Relaxed surfaces of Ag3PO4 (P-43n)

Miller indices refer to the conventional cell with roughly a = 6.0 Å. A slab's termination, or an adsorbate's site, needn't be the most stable one. Unless it was free, the lattice is the bulk crystal's, which may come from another functional.

A (110) slab (18 Ag, 24 O and 6 P atoms), relaxed in r2SCAN with the first 18 atoms held:
48
Lattice="6.0181 0 0 0 8.5109 0 0 0 27.1663" pbc="T T F"
Ag 1.505 2.128 11.455
Ag 4.514 2.128 11.455
O 0.896 0 12.316
O 3.905 4.255 12.316
Ag 0 5.319 12.519
Ag 3.009 7.447 12.519
P 0 0 13.583
O 5.122 1.267 13.583
O 2.113 2.989 13.583
P 3.009 4.255 13.583
O 2.113 5.522 13.583
O 5.122 7.244 13.583
Ag 3.009 1.064 14.647
Ag 0 3.192 14.647
O 0.896 0 14.85
O 3.905 4.255 14.85
Ag 1.505 6.383 15.711
Ag 4.514 6.383 15.711
Ag 3.646 6.004 7.774
O 1.123 4.048 8.101
O 4.074 8.459 8.16
Ag 0.014 0.872 8.606
Ag 3.062 3.375 8.581
O 2.104 1.184 9.234
O 5.075 3.085 9.192
P 0.121 4.235 9.243
O 5.409 5.594 9.155
P 3.087 8.496 9.342
O 2.258 7.181 9.357
Ag 0.055 7.295 10.488
O 0.835 4.162 10.631
Ag 2.996 5.421 10.575
O 3.88 0.097 10.68
O 0.871 4.352 16.486
O 3.844 8.417 16.536
Ag 6.005 1.166 16.591
Ag 3.064 3.04 16.678
O 5.267 2.926 17.809
P 0.078 4.241 17.824
O 5.113 5.439 17.932
P 3.13 8.49 17.923
O 2.4 1.338 18.011
O 2.066 7.34 17.975
Ag 3.023 5.127 18.561
Ag 0.053 7.631 18.585
O 1.065 4.203 19.006
O 4.132 8.304 19.065
Ag 0.637 1.749 19.393

A (100) slab (24 Ag, 32 O and 8 P atoms), relaxed in r2SCAN with the first 22 atoms held:
64
Lattice="6.0181 0 0 0 12.0362 0 0 0 26.4362" pbc="T T F"
Ag 0 1.505 11.714
P 3.009 3.009 11.714
Ag 0 4.514 11.714
Ag 0 7.523 11.714
P 3.009 9.027 11.714
Ag 0 10.532 11.714
O 3.905 2.113 12.609
O 2.113 3.905 12.609
O 3.905 8.131 12.609
O 2.113 9.923 12.609
Ag 3.009 0 13.218
Ag 3.009 6.018 13.218
O 0.896 0.896 13.827
O 5.122 5.122 13.827
O 0.896 6.914 13.827
O 5.122 11.141 13.827
P 0 0 14.723
Ag 1.505 3.009 14.723
Ag 4.514 3.009 14.723
P 0 6.018 14.723
Ag 1.505 9.027 14.723
Ag 4.514 9.027 14.723
Ag 3.009 0 7.628
O 1.033 0.788 7.733
O 4.985 11.248 7.733
O 5.164 5.05 7.834
O 0.854 6.986 7.834
P 0 0 8.587
Ag 1.591 3.035 8.739
Ag 4.812 3.095 8.711
P 0 6.018 8.657
Ag 1.206 8.941 8.711
Ag 4.427 9.002 8.739
O 5.241 1.021 9.475
O 0.777 11.015 9.475
O 0.937 5.15 9.596
O 5.081 6.886 9.596
Ag 3.009 6.018 9.734
Ag 3.009 0 10.438
O 2.128 2.073 10.822
O 3.895 3.893 10.82
O 2.124 8.144 10.82
O 3.89 9.963 10.822
O 5.103 0.877 15.612
O 0.896 5.123 15.616
O 5.122 6.914 15.616
O 0.915 11.159 15.612
Ag 3.009 6.018 16.01
Ag 3.009 0 16.251
O 3.987 3.966 16.822
O 2.031 8.07 16.822
O 2.115 2.21 16.959
O 3.903 9.826 16.959
Ag 0.025 1.748 17.711
Ag 5.993 10.288 17.711
P 3.127 3.073 17.793
Ag 0.098 4.512 17.755
Ag 5.92 7.524 17.755
P 2.891 8.963 17.793
O 4.068 2.198 18.604
O 1.95 9.838 18.604
O 2.252 4.045 18.669
O 3.766 7.991 18.669
Ag 3.009 6.018 18.825

A (211) slab (30 Ag, 40 O and 10 P atoms), relaxed in r2SCAN with the first 32 atoms held:
80
Lattice="8.5109 0 0 0 10.4237 0 0 0 26.4215" pbc="T T F"
Ag 3.192 0.869 11.002
Ag 5.319 6.08 11.002
O 0 1.22 11.851
O 0 6.432 11.851
O 2.989 2.957 12.114
O 5.522 2.957 12.114
O 2.989 8.169 12.114
O 5.522 8.169 12.114
Ag 7.447 4.343 12.231
Ag 1.064 9.555 12.231
Ag 6.383 0.869 12.845
P 4.255 3.475 12.845
O 4.255 5.026 12.845
Ag 2.128 6.08 12.845
P 4.255 8.686 12.845
O 4.255 10.238 12.845
Ag 1.064 2.606 13.459
Ag 7.447 7.818 13.459
O 4.255 2.957 14.308
O 4.255 8.169 14.308
O 1.267 4.695 14.571
O 7.244 4.695 14.571
O 1.267 9.907 14.571
O 7.244 9.907 14.571
Ag 3.192 0.869 14.688
Ag 5.319 6.08 14.688
P 0 0 15.302
O 0 1.551 15.302
Ag 6.383 2.606 15.302
P 0 5.212 15.302
O 0 6.763 15.302
Ag 2.128 7.818 15.302
O 3.366 4.171 7.147
O 5.144 9.383 7.147
O 5.798 4.941 7.411
O 2.713 10.152 7.411
Ag 1.398 5.093 7.76
Ag 7.113 10.304 7.76
O 4.644 1.286 7.933
O 3.867 6.498 7.933
P 4.368 5.043 7.966
P 4.143 10.255 7.966
Ag 2.501 2.445 8.177
Ag 6.009 7.657 8.177
Ag 7.257 4.143 8.729
Ag 1.254 9.355 8.729
O 4.363 4.555 9.469
O 4.148 9.767 9.469
O 7.332 1.139 9.619
O 1.179 6.351 9.619
O 1.33 1.308 9.684
O 7.18 6.52 9.684
Ag 5.222 2.387 9.804
Ag 3.289 7.599 9.804
P 0.025 1.731 10.379
O 8.434 3.288 10.358
Ag 2.211 4.367 10.443
P 8.486 6.943 10.379
O 0.077 8.499 10.358
Ag 6.3 9.579 10.443
Ag 3.292 4.256 15.955
Ag 5.218 9.468 15.955
O 4.757 1.272 16.384
O 3.754 6.484 16.384
O 8.476 4.666 16.78
O 0.035 9.878 16.78
Ag 1.296 2.593 17.032
Ag 7.215 7.804 17.032
Ag 6.258 4.404 17.528
Ag 2.253 9.616 17.528
P 4.312 1.792 17.799
O 4.384 3.341 17.784
P 4.199 7.004 17.799
O 4.127 8.552 17.784
Ag 6.892 0.255 17.955
O 2.824 1.4 18.032
Ag 1.619 5.467 17.955
O 5.687 6.612 18.032
O 5.245 1.19 18.849
O 3.266 6.401 18.849

A (210) slab (24 Ag, 32 O and 8 P atoms), relaxed in r2SCAN with the first 29 atoms held:
64
Lattice="6.0181 0 0 0 13.4569 0 0 0 26.2232" pbc="T T F"
O 0.896 2.291 10.949
Ag 1.505 0 11.093
Ag 4.514 0 11.093
Ag 3.009 3.364 11.093
P 3.009 6.728 11.093
Ag 3.009 10.093 11.093
O 0.896 11.166 11.237
O 2.113 7.93 11.494
Ag 0 5.383 11.766
O 5.122 9.564 12.038
O 3.905 6.328 12.295
P 0 10.766 12.439
O 3.905 1.746 12.583
O 5.122 11.967 12.839
Ag 0 2.691 13.112
O 2.113 0.144 13.384
O 0.896 10.365 13.64
P 3.009 1.346 13.784
Ag 3.009 4.71 13.784
Ag 1.505 8.074 13.784
Ag 4.514 8.074 13.784
Ag 3.009 11.438 13.784
O 0.896 5.783 13.928
O 2.113 2.547 14.185
Ag 0 0 14.457
O 5.122 4.181 14.73
O 3.905 0.945 14.986
P 0 5.383 15.13
O 3.905 9.82 15.274
O 4.013 12.159 7.279
Ag 5.96 12.98 7.924
O 2.294 10.451 8.203
Ag 2.004 5.208 8.404
Ag 1.776 8.099 8.416
P 3.088 11.765 8.426
O 1.239 3.004 8.566
O 2.046 12.913 8.726
Ag 3.057 1.629 8.847
Ag 5.574 6.127 8.786
Ag 0.1 10.503 9.043
O 5.266 1.526 9.185
P 0.148 2.713 9.635
O 4.007 11.601 9.706
O 3.808 7.152 9.832
O 5.281 3.959 9.894
Ag 5.991 8.109 10.535
O 2.132 5.491 10.766
O 5.115 6.567 15.563
Ag 0.218 10.949 15.759
O 1.985 8.383 16.128
Ag 2.946 6.191 16.175
O 0.961 4.983 16.294
Ag 0.901 2.81 16.434
O 0.661 0.708 16.524
P 3.069 9.458 16.537
Ag 5.987 8.451 16.973
O 2.262 10.704 16.988
Ag 3.511 1.651 17.055
O 5.329 12.173 17.317
O 3.982 8.884 17.611
P 0.106 13.445 17.807
Ag 3.233 12.46 17.963
O 5.047 0.838 18.504
O 1.294 13.106 18.697
